Relaxed structures from a DFT study of a free-standing 0.68 nm thick (110) film of WSi2 (I4/mmm); 3 atomic layers, with 5.6 F atoms/nm² adsorbed in an ordered layer on the top face

They can include metastable forms, forms that only their symmetry keeps from distorting, and reference structures, such as a clean host or a free molecule. Many lattices were held, and may come from another functional.

A film (1 F, 6 Si and 3 W atoms), relaxed in PBEsol:
10
Lattice="4.5148 0 0 2.227 3.9273 0 0 0 19.5" pbc="T T F"
Si 4.548 2.626 7.337
Si 2.385 1.363 7.367
W 0.094 0.034 7.507
Si 1.229 0.641 9.639
Si 5.735 3.265 9.639
W 3.503 1.969 9.688
W 2.352 3.85 11.776
Si 2.326 1.287 11.851
Si 4.593 2.662 12.165
F 4.59 1.659 13.585

A film (1 F, 6 Si and 3 W atoms), relaxed in PBEsol:
10
Lattice="4.5148 0 0 2.227 3.9273 0 0 0 19.5" pbc="T T F"
Si 2.385 1.349 7.346
Si 4.55 2.612 7.38
W 0.096 0.012 7.52
Si 1.194 0.707 9.653
W 3.426 2.002 9.697
Si 5.7 3.33 9.651
W 4.573 0.118 11.788
Si 4.599 2.682 11.865
Si 2.332 1.306 12.179
F 2.334 2.292 13.606

A film (1 F, 6 Si and 3 W atoms), relaxed in PBEsol:
10
Lattice="4.5148 0 0 2.227 3.9273 0 0 0 19.5" pbc="T T F"
Si 2.343 1.43 7.361
Si 4.534 2.706 7.361
W 0.068 0.104 7.516
Si 1.174 0.749 9.661
W 3.439 2.068 9.711
Si 5.704 3.387 9.661
Si 2.341 1.429 11.921
Si 4.536 2.707 11.921
W 0.068 0.104 12.001
F 0.068 0.104 13.924

A film (1 F, 6 Si and 3 W atoms), relaxed in r2SCAN:
10
Lattice="4.5148 0 0 2.227 3.9273 0 0 0 19.5" pbc="T T F"
Si 2.344 1.43 7.355
Si 4.534 2.706 7.355
W 0.068 0.104 7.512
Si 1.172 0.748 9.657
W 3.439 2.068 9.707
Si 5.705 3.388 9.657
Si 2.341 1.429 11.916
Si 4.536 2.707 11.916
W 0.068 0.104 12.019
F 0.068 0.104 13.945

A film (1 F, 6 Si and 3 W atoms, net moment 0.8 μB), relaxed in r2SCAN:
10
Lattice="4.5148 0 0 2.227 3.9273 0 0 0 19.5" pbc="T T F"
Si 2.345 1.431 7.353
Si 4.533 2.705 7.353
W 0.068 0.104 7.511
Si 1.173 0.748 9.651
W 3.439 2.068 9.713
Si 5.705 3.388 9.651
Si 2.344 1.43 11.924
Si 4.533 2.706 11.924
W 0.068 0.104 12.017
F 0.068 0.104 13.944

A film (1 F, 6 Si and 3 W atoms), relaxed in PBEsol:
10
Lattice="4.5148 0 0 2.227 3.9273 0 0 0 19.5" pbc="T T F"
Si 2.304 1.334 7.355
Si 4.476 2.599 7.376
W 0.022 0.004 7.546
Si 1.151 0.662 9.697
W 3.396 1.969 9.654
Si 5.648 3.281 9.69
W 2.239 3.925 11.803
Si 4.494 2.609 11.928
Si 2.267 1.312 12.28
F 2.198 1.272 13.938

A film (1 F, 6 Si and 3 W atoms), relaxed in r2SCAN:
10
Lattice="4.5148 0 0 2.227 3.9273 0 0 0 19.5" pbc="T T F"
Si 2.308 1.336 7.339
Si 4.48 2.601 7.363
W 0.025 0.006 7.534
W 3.4 1.972 9.639
Si 1.151 0.662 9.687
Si 5.651 3.283 9.686
W 2.24 3.926 11.803
Si 4.483 2.603 11.932
Si 2.283 1.321 12.32
F 2.175 1.258 13.963
